Relaxed structures from a DFT study of these cases:
- the reaction Zr* + F* + HBr(g) → ZrBr* + HF(g) at a top Zr atom (originally bonded to 6 F) on β-ZrF4(-111)
- the reaction ZrBr* + 3 F* → Zr vacancy + ZrF3Br(g) at a top Zr atom (originally bonded to 6 F) on β-ZrF4(-111)
- the reaction Zr* + 4 F* → Zr vacancy + ZrF4(g) at a top Zr atom (originally bonded to 6 F) on β-ZrF4(-111)
- the reaction Zr* + 4 F* + HBr(g) → Zr vacancy + ZrF3Br(g) + HF(g) at a top Zr atom (originally bonded to 6 F) on β-ZrF4(-111)
- the etch reaction ZrF4(s) + HBr(g) → ZrF3Br(g) + HF(g) of bulk ZrF4 (C2/c)
- the reaction Zr* + F* + SiBr4(g) → ZrBr* + SiFBr3(g) at a top Zr atom (originally bonded to 6 F) on β-ZrF4(-111)
- the reaction Zr* + 4 F* + SiBr4(g) → Zr vacancy + ZrF3Br(g) + SiFBr3(g) at a top Zr atom (originally bonded to 6 F) on β-ZrF4(-111)
- a top Zr atom (originally bonded to 6 F) carrying 1 Br (the surface has 1 F fewer) on β-ZrF4(-111)

They can include metastable forms and reference structures, such as a clean host or a free molecule. Learned potentials proposed many of the starting structures, and made any amorphous part.

A slab (BrF107Zr27), relaxed in r2SCAN+rVV10 with the first 40 atoms held:
135
Lattice="12.5928 0 0 -5.6259 14.2797 0 0 0 30" pbc="T T F"
F 6.562 5.092 6
F 6.148 13.282 6.018
F -0.37 8.184 6.238
F 1.135 10.67 6.421
F 6.27 8.835 6.526
F -0.159 4.394 6.559
F 0.443 13.901 6.705
F 3.51 0.959 6.776
F 0.489 1.557 6.794
F 4.364 11.042 6.801
F -3.847 11.376 6.829
F 8.179 2.036 6.931
F 2.119 6.652 6.933
F -2.265 6.295 7.135
F 5.268 2.695 7.272
Zr 12.093 0.12 7.498
Zr 0.02 9.569 7.461
F -1.667 10.677 7.642
F 10.385 1.208 7.726
Zr 5.885 4.556 7.659
F 4.163 5.598 7.713
Zr 5.387 9.849 7.846
Zr 4.942 0.502 7.925
Zr -1.109 5.087 8.024
F 9.955 3.728 8.215
F 3.912 8.376 8.154
F -2.123 13.208 8.306
F -4.617 13.315 8.34
F 6.993 10.913 8.529
F 7.528 3.866 8.616
F 1.436 8.527 8.563
Zr -3.421 11.593 8.655
F 5.202 13.104 8.728
Zr 8.681 2.07 8.759
F 0.542 6.084 8.799
Zr 2.582 6.747 8.757
F -1.248 8.412 8.835
F 6.688 1.378 8.873
F 6.454 6.139 8.859
F 0.396 10.797 9.154
F 6.277 8.593 9.333
F -0.284 3.622 9.377
F -3.405 9.603 9.399
F 8.81 0.095 9.461
F -0.169 0.952 9.475
F 4.397 10.833 9.533
F 0.053 13.415 9.463
F 4.04 1.565 9.569
F 5.016 3.988 9.57
F 2.644 4.789 9.675
F -1.963 6.072 9.757
F 4.332 6.815 10.072
F 8.293 7.266 10.135
F 10.354 2.156 10.173
F -1.764 11.545 10.171
F 2.147 12.141 10.179
F 1.725 2.501 10.377
Zr -2.416 7.992 10.416
Zr 4.074 12.693 10.382
F -4.274 12.04 10.612
Zr 6.247 7.141 10.72
F 7.938 2.639 10.807
Zr 3.617 3.17 10.765
F 1.871 7.261 10.809
Zr 0.133 11.92 10.833
Zr -0.32 2.309 10.962
F -0.483 7.877 11.145
F 5.955 12.767 11.115
F 6.802 5.166 11.226
F 0.793 9.946 11.436
F 5.645 8.985 11.599
F 5.589 2.812 11.654
F -0.845 4.258 11.726
F -2.522 9.366 11.829
F -0.49 13.797 11.845
F 0.292 0.48 11.871
F 3.736 14.073 11.894
F 4.012 11.325 11.989
F 9.232 4.308 12.129
F 3.512 4.626 12.141
F -2.542 6.71 12.133
F 3.456 1.715 12.192
F 3.12 8.943 12.19
F -3.105 13.621 12.309
F 5.05 6.667 12.42
F 7.464 7.398 12.407
F 10.866 1.942 12.513
Zr 7.286 3.626 12.488
Zr 1.074 8.192 12.489
F -1.004 11.433 12.528
F 1.443 12.139 12.489
Zr 7.556 12.767 12.516
F 0.911 2.776 12.656
F 6.294 11.141 13.111
F -3.758 11.18 13.085
F -0.125 6.522 13.193
Zr -1.761 5.156 13.327
Zr 4.73 9.732 13.265
F 8.162 2.011 13.413
F 2.33 6.721 13.389
Zr 4.102 0.045 13.522
F -0.715 8.902 13.555
F 5.578 13.56 13.584
F 5.543 4.236 13.657
F 7.786 5.184 13.84
Zr 9.909 0.723 13.874
F 1.594 9.682 13.934
Zr 4.066 5.737 14.037
Zr -2.103 10.398 14.003
F 9.12 8.755 14.104
F 5.098 1.517 14.227
F 6.464 8.898 14.224
F -4.714 13.264 14.316
F 2.893 13.499 14.275
F 10.113 3.7 14.383
F 2.727 4.015 14.395
F -0.09 4.353 14.432
F 4.103 8.178 14.35
F 0.263 13.394 14.356
F 2.476 1.148 14.5
Zr 7.789 7.239 14.506
F 3.647 10.969 14.487
F -2.131 12.648 14.479
F -0.488 1.562 14.644
F 9.799 6.372 14.638
Zr 1.595 11.787 14.553
Zr 1.141 2.698 14.749
F 5.9 6.44 14.842
F -0.238 10.979 14.95
F 9.704 1.111 15.692
F 3.58 5.922 15.84
F -2.588 10.377 15.818
F 7.899 7.466 16.36
F 1.907 11.964 16.394
Br 1.229 2.899 17.219

A slab (BrF107Zr27), relaxed in r2SCAN+rVV10 with the first 40 atoms held:
135
Lattice="12.5928 0 0 -5.6259 14.2797 0 0 0 30" pbc="T T F"
F 6.562 5.092 6
F 6.148 13.282 6.018
F -0.37 8.184 6.238
F 1.135 10.67 6.421
F 6.27 8.835 6.526
F -0.159 4.394 6.559
F 0.443 13.901 6.705
F 3.51 0.959 6.776
F 0.489 1.557 6.794
F 4.364 11.042 6.801
F -3.847 11.376 6.829
F 8.179 2.036 6.931
F 2.119 6.652 6.933
F -2.265 6.295 7.135
F 5.268 2.695 7.272
Zr 12.093 0.12 7.498
Zr 0.02 9.569 7.461
F -1.667 10.677 7.642
F 10.385 1.208 7.726
Zr 5.885 4.556 7.659
F 4.163 5.598 7.713
Zr 5.387 9.849 7.846
Zr 4.942 0.502 7.925
Zr -1.109 5.087 8.024
F 9.955 3.728 8.215
F 3.912 8.376 8.154
F -2.123 13.208 8.306
F -4.617 13.315 8.34
F 6.993 10.913 8.529
F 7.528 3.866 8.616
F 1.436 8.527 8.563
Zr -3.421 11.593 8.655
F 5.202 13.104 8.728
Zr 8.681 2.07 8.759
F 0.542 6.084 8.799
Zr 2.582 6.747 8.757
F -1.248 8.412 8.835
F 6.688 1.378 8.873
F 6.454 6.139 8.859
F 0.396 10.797 9.154
F 6.306 8.599 9.311
F 8.805 0.085 9.445
F -0.337 3.637 9.434
F -3.409 9.6 9.39
F -0.147 1.007 9.462
F 4.376 10.829 9.528
F 0.042 13.416 9.473
F 3.999 1.583 9.554
F 5.027 3.993 9.567
F 2.651 4.786 9.651
F -1.964 6.059 9.759
F 4.341 6.827 10.072
F 8.305 7.249 10.102
F 10.343 2.112 10.243
F -1.773 11.539 10.171
F 2.133 12.142 10.194
Zr -2.419 7.98 10.41
Zr 4.062 12.683 10.371
F 1.691 2.586 10.511
F -4.275 12.055 10.608
Zr 6.265 7.156 10.7
F 7.941 2.678 10.763
Zr 3.632 3.187 10.774
F 1.874 7.259 10.803
Zr 0.118 11.911 10.839
Zr -0.346 2.296 11.02
F -0.49 7.819 11.143
F 5.937 12.737 11.098
F 6.842 5.189 11.201
F 0.75 9.916 11.43
F 5.601 2.82 11.639
F 5.624 9.006 11.557
F 0.259 0.443 11.832
F -0.786 4.237 11.808
F -2.519 9.362 11.805
F -0.489 13.788 11.856
F 3.676 14.078 11.88
F 4.002 11.328 11.998
F 9.284 4.261 12.149
F 3.581 4.695 12.084
F -2.549 6.689 12.139
F 3.47 1.74 12.214
F 3.097 8.954 12.2
F -3.121 13.653 12.336
F 5.112 6.7 12.41
F 7.49 7.456 12.377
Zr 7.296 3.65 12.462
Zr 1.053 8.168 12.484
F -1.025 11.435 12.534
F 1.414 12.066 12.499
Zr 7.536 12.761 12.511
F 10.884 1.904 12.652
F 0.832 2.628 12.818
F 6.288 11.123 13.098
F -3.763 11.185 13.054
F -0.126 6.527 13.236
Zr 4.731 9.72 13.244
F 8.121 1.988 13.293
Zr -1.758 5.163 13.366
F 2.326 6.705 13.363
Zr 4.11 0.046 13.535
F -0.751 8.899 13.536
F 5.536 13.531 13.533
F 5.588 4.274 13.626
F 7.829 5.232 13.79
Zr 9.766 0.637 13.862
Zr 4.107 5.806 14.026
F 1.552 9.617 13.962
Zr -2.127 10.403 14.004
F 9.108 8.779 14.066
F 5.172 1.495 14.191
F 6.45 8.898 14.212
F 2.899 13.3 14.217
F 2.862 4.057 14.298
F 4.119 8.108 14.31
F -4.732 13.233 14.314
F 0.261 13.34 14.37
F 10.093 3.782 14.475
F -0.045 4.367 14.49
Zr 7.808 7.257 14.488
F 3.624 10.859 14.509
F -2.14 12.65 14.485
F 2.562 1.19 14.578
Zr 1.557 11.701 14.568
F 9.823 6.425 14.655
Zr 1.303 2.819 14.848
F 5.942 6.438 14.866
F -0.285 10.932 14.986
F 9.049 1.105 15.545
Br 11.936 1.321 15.666
F 3.59 5.938 15.826
F -2.66 10.391 15.807
F 7.925 7.527 16.336
F 1.895 11.884 16.404
F 1.702 3.254 16.632

A slab (BrF107Zr27), relaxed in r2SCAN+rVV10 with the first 40 atoms held:
135
Lattice="12.5928 0 0 -5.6259 14.2797 0 0 0 30" pbc="T T F"
F 6.562 5.092 6
F 6.148 13.282 6.018
F -0.37 8.184 6.238
F 1.135 10.67 6.421
F 6.27 8.835 6.526
F -0.159 4.394 6.559
F 0.443 13.901 6.705
F 3.51 0.959 6.776
F 0.489 1.557 6.794
F 4.364 11.042 6.801
F -3.847 11.376 6.829
F 8.179 2.036 6.931
F 2.119 6.652 6.933
F -2.265 6.295 7.135
F 5.268 2.695 7.272
Zr 12.093 0.12 7.498
Zr 0.02 9.569 7.461
F -1.667 10.677 7.642
F 10.385 1.208 7.726
Zr 5.885 4.556 7.659
F 4.163 5.598 7.713
Zr 5.387 9.849 7.846
Zr 4.942 0.502 7.925
Zr -1.109 5.087 8.024
F 9.955 3.728 8.215
F 3.912 8.376 8.154
F -2.123 13.208 8.306
F -4.617 13.315 8.34
F 6.993 10.913 8.529
F 7.528 3.866 8.616
F 1.436 8.527 8.563
Zr -3.421 11.593 8.655
F 5.202 13.104 8.728
Zr 8.681 2.07 8.759
F 0.542 6.084 8.799
Zr 2.582 6.747 8.757
F -1.248 8.412 8.835
F 6.688 1.378 8.873
F 6.454 6.139 8.859
F 0.396 10.797 9.154
F 6.265 8.589 9.333
F -0.304 3.644 9.424
F -3.415 9.601 9.385
F 0.056 13.404 9.447
F 8.816 0.098 9.467
F -0.17 0.969 9.491
F 4.402 10.835 9.533
F 4.002 1.565 9.553
F 5.01 3.979 9.561
F 2.646 4.783 9.664
F -1.969 6.086 9.767
F 4.323 6.812 10.073
F 10.349 2.16 10.196
F 8.277 7.277 10.156
F -1.764 11.542 10.172
F 2.148 12.142 10.175
Zr -2.428 8.011 10.403
Zr 4.074 12.692 10.38
F 1.701 2.538 10.466
F -4.293 12.027 10.606
Zr 6.23 7.138 10.727
F 7.93 2.637 10.808
Zr 3.62 3.164 10.773
F 1.865 7.247 10.794
Zr 0.142 11.913 10.831
Zr -0.326 2.306 11.009
F -0.492 7.942 11.108
F 5.945 12.841 11.135
F 6.736 5.159 11.224
F 0.827 9.95 11.428
F 5.575 2.803 11.637
F 5.664 8.989 11.602
F -0.917 4.215 11.778
F -2.534 9.386 11.825
F -0.45 13.776 11.82
F 0.377 0.497 11.894
F 3.664 14.033 11.912
F 4.018 11.322 11.975
F 9.152 4.4 12.085
F 3.479 4.628 12.138
F -2.572 6.779 12.147
F 3.453 1.691 12.185
F 3.128 8.933 12.168
F -3.064 13.566 12.291
F 5.008 6.681 12.432
F 7.431 7.35 12.428
F 10.89 1.821 12.528
Zr 7.265 3.629 12.484
Zr 1.077 8.182 12.46
F -0.988 11.404 12.525
F 1.451 12.118 12.501
Zr -5.026 12.768 12.514
F 0.838 2.839 12.793
F -0.109 6.448 12.985
F -3.776 11.163 13.087
F 6.285 11.159 13.103
Zr -1.817 5.227 13.307
Zr 4.723 9.732 13.258
F 8.132 2.005 13.401
F 2.32 6.725 13.392
F -0.718 8.84 13.544
Zr -1.486 14.272 13.506
F 5.532 4.227 13.635
F 5.57 13.585 13.611
Zr 9.831 0.683 13.869
F 7.76 5.155 13.887
F 1.595 9.646 13.928
Zr 4.038 5.707 14.037
Zr -2.116 10.363 13.985
F 5.191 1.471 14.125
F 9.088 8.731 14.084
F 10.171 3.62 14.208
F 6.451 8.902 14.224
F -4.703 13.265 14.311
F 2.853 13.473 14.316
F 2.876 3.91 14.421
F 4.081 8.229 14.371
F 0.253 13.337 14.38
F 2.591 1.028 14.508
Zr 7.74 7.235 14.527
F 3.635 10.976 14.473
F -2.122 12.585 14.461
Zr 1.578 11.727 14.562
F 9.731 6.373 14.656
F -0.386 1.573 14.786
Zr 1.278 2.59 14.868
F 5.851 6.429 14.854
F -0.25 10.913 14.949
Br -0.031 4.873 15.44
F 9.696 1.132 15.68
F 3.503 5.948 15.819
F -2.601 10.322 15.799
F 7.848 7.48 16.379
F 1.892 11.893 16.403
F 1.676 2.439 16.699

A slab (BrF107Zr27), relaxed in r2SCAN+rVV10 with the first 40 atoms held:
135
Lattice="12.5928 0 0 -5.6259 14.2797 0 0 0 30" pbc="T T F"
F 6.562 5.092 6
F 6.148 13.282 6.018
F -0.37 8.184 6.238
F 1.135 10.67 6.421
F 6.27 8.835 6.526
F -0.159 4.394 6.559
F 0.443 13.901 6.705
F 3.51 0.959 6.776
F 0.489 1.557 6.794
F 4.364 11.042 6.801
F -3.847 11.376 6.829
F 8.179 2.036 6.931
F 2.119 6.652 6.933
F -2.265 6.295 7.135
F 5.268 2.695 7.272
Zr 12.093 0.12 7.498
Zr 0.02 9.569 7.461
F -1.667 10.677 7.642
F 10.385 1.208 7.726
Zr 5.885 4.556 7.659
F 4.163 5.598 7.713
Zr 5.387 9.849 7.846
Zr 4.942 0.502 7.925
Zr -1.109 5.087 8.024
F 9.955 3.728 8.215
F 3.912 8.376 8.154
F -2.123 13.208 8.306
F -4.617 13.315 8.34
F 6.993 10.913 8.529
F 7.528 3.866 8.616
F 1.436 8.527 8.563
Zr -3.421 11.593 8.655
F 5.202 13.104 8.728
Zr 8.681 2.07 8.759
F 0.542 6.084 8.799
Zr 2.582 6.747 8.757
F -1.248 8.412 8.835
F 6.688 1.378 8.873
F 6.454 6.139 8.859
F 0.396 10.797 9.154
F 6.277 8.593 9.333
F -0.284 3.622 9.377
F -3.406 9.603 9.398
F 8.81 0.095 9.461
F -0.169 0.954 9.475
F 4.397 10.832 9.533
F 0.053 13.415 9.464
F 4.04 1.565 9.569
F 5.016 3.988 9.57
F 2.645 4.789 9.674
F -1.962 6.072 9.757
F 4.332 6.816 10.072
F 8.293 7.266 10.134
F 10.354 2.156 10.175
F -1.764 11.545 10.171
F 2.147 12.141 10.18
F 1.726 2.501 10.378
Zr -2.417 7.992 10.415
Zr 4.074 12.692 10.381
F -4.274 12.042 10.612
Zr 6.248 7.14 10.72
F 7.938 2.64 10.808
Zr 3.617 3.171 10.765
F 1.87 7.261 10.809
Zr 0.132 11.92 10.833
Zr -0.32 2.31 10.962
F -0.483 7.878 11.144
F 5.955 12.766 11.114
F 6.805 5.166 11.226
F 0.793 9.947 11.436
F 5.643 8.986 11.599
F 5.589 2.812 11.654
F -0.844 4.258 11.726
F -2.523 9.366 11.829
F -0.491 13.796 11.845
F 0.291 0.479 11.87
F 3.737 14.073 11.893
F 4.012 11.325 11.99
F 9.233 4.306 12.132
F 3.514 4.627 12.139
F -2.543 6.71 12.132
F 3.456 1.715 12.193
F 3.119 8.944 12.19
F -3.105 13.623 12.31
F 5.051 6.666 12.419
F 7.465 7.4 12.407
F 10.867 1.944 12.517
Zr 7.285 3.625 12.489
Zr 1.074 8.191 12.489
F -1.004 11.433 12.528
F 1.444 12.139 12.49
Zr 7.555 12.767 12.516
F 0.911 2.774 12.656
F 6.294 11.14 13.112
F -3.758 11.181 13.083
F -0.125 6.524 13.194
Zr -1.76 5.157 13.327
Zr 4.73 9.731 13.265
F 8.164 2.012 13.414
F 2.33 6.719 13.388
Zr 4.102 0.047 13.523
F -0.716 8.904 13.554
F 5.581 13.558 13.582
F 5.543 4.236 13.656
F 7.786 5.186 13.839
Zr 9.91 0.72 13.873
F 1.593 9.682 13.935
Zr 4.065 5.739 14.037
Zr -2.104 10.399 14.004
F 9.117 8.758 14.104
F 5.105 1.517 14.221
F 6.462 8.898 14.226
F 4.103 8.174 14.348
F -4.712 13.264 14.316
F 2.896 13.497 14.275
F 10.113 3.709 14.392
F 2.729 4.015 14.391
F -0.087 4.355 14.425
F 0.262 13.393 14.357
F 2.483 1.151 14.507
Zr 7.788 7.24 14.505
F 3.646 10.967 14.488
F -2.13 12.647 14.478
F -0.484 1.56 14.647
F 9.799 6.377 14.636
Zr 1.594 11.785 14.552
Zr 1.141 2.7 14.749
F 5.899 6.439 14.842
F -0.239 10.979 14.952
F 9.704 1.113 15.691
F 3.579 5.92 15.84
F -2.587 10.376 15.819
F 7.898 7.466 16.36
F 1.904 11.972 16.392
Br 1.204 2.927 17.217
